Ti6In2C (P4/mmm)

Ti6In2C was built from Ti6In2N (P4/mmm; itself a constructed crystal) by replacing N by C.

How was it computed?
Structure relaxed by PBEsol in our DFT code. Also run on that structure: the hybrid HSE06 (our DFT code). Relaxed separately: the machine-learned potential MACE-MPA-0 and r2SCAN (our DFT code).

Computing times, on virtual CPUs of a shared AMD EPYC server
Method | k-points | One run
PBEsol (our DFT code) | 8×8×4 | 26 s on 1 CPU
r2SCAN (our DFT code) | 8×8×4 | 43 s on 1 CPU
HSE06 (our DFT code) | 8×8×4 | 49 s on 6 CPUs
MACE-MPA-0 | n/a | under 1 s on 1 CPU
One run is the wall time to compute the 9-atom cell from scratch, at fixed geometry with those k-points, plus any analysis of its bands, orbitals and charges, which differs between methods.

The formation energy's elemental references include diamond-cubic C. HSE06 tends to make a metal's bands too wide and its moments too large, so a GGA is often nearer to measurement. The density of states is a broadened average over interpolated bands, and can be 20% or more from the value at the Fermi level itself.

Where are the atoms?
data_Ti6In2C
_symmetry_space_group_name_H-M 'P4/mmm'
_symmetry_Int_Tables_number 123
_cell_length_a 4.191
_cell_length_b 4.191
_cell_length_c 8.173
_cell_angle_alpha 90
_cell_angle_beta 90
_cell_angle_gamma 90
loop_
_atom_site_label
_atom_site_fract_x
_atom_site_fract_y
_atom_site_fract_z
C1 0 0 0
Ti1 0 0.5 0.5
Ti2 0 0.5 0
Ti3 0 0 0.2617
In1 0.5 0.5 0.2498

What is known of its stability?
At 0 K, PBEsol in the program Quantum ESPRESSO finds no imaginary vibration at the zone centre.

What does the calculation predict?
Formation energy (eV/atom): PBEsol gives −0.412, MACE-MPA-0 gives −0.359, r2SCAN gives −0.443
Volume per atom (Å³): PBEsol gives 15.95, MACE-MPA-0 gives 16.42, r2SCAN gives 16.38
Bulk modulus (GPa): PBEsol gives 135, MACE-MPA-0 gives 107
Density of states at E_F (states/eV per atom): PBEsol gives 1.15, HSE06 gives 0.68, r2SCAN gives 1.07
Shear modulus (GPa): PBEsol gives 75, MACE-MPA-0 gives 56
Debye temperature from elasticity (K): PBEsol gives 462, MACE-MPA-0 gives 400

It has no band gap in PBEsol, and the states at the Fermi level are mainly Ti d. It has none in HSE06 either.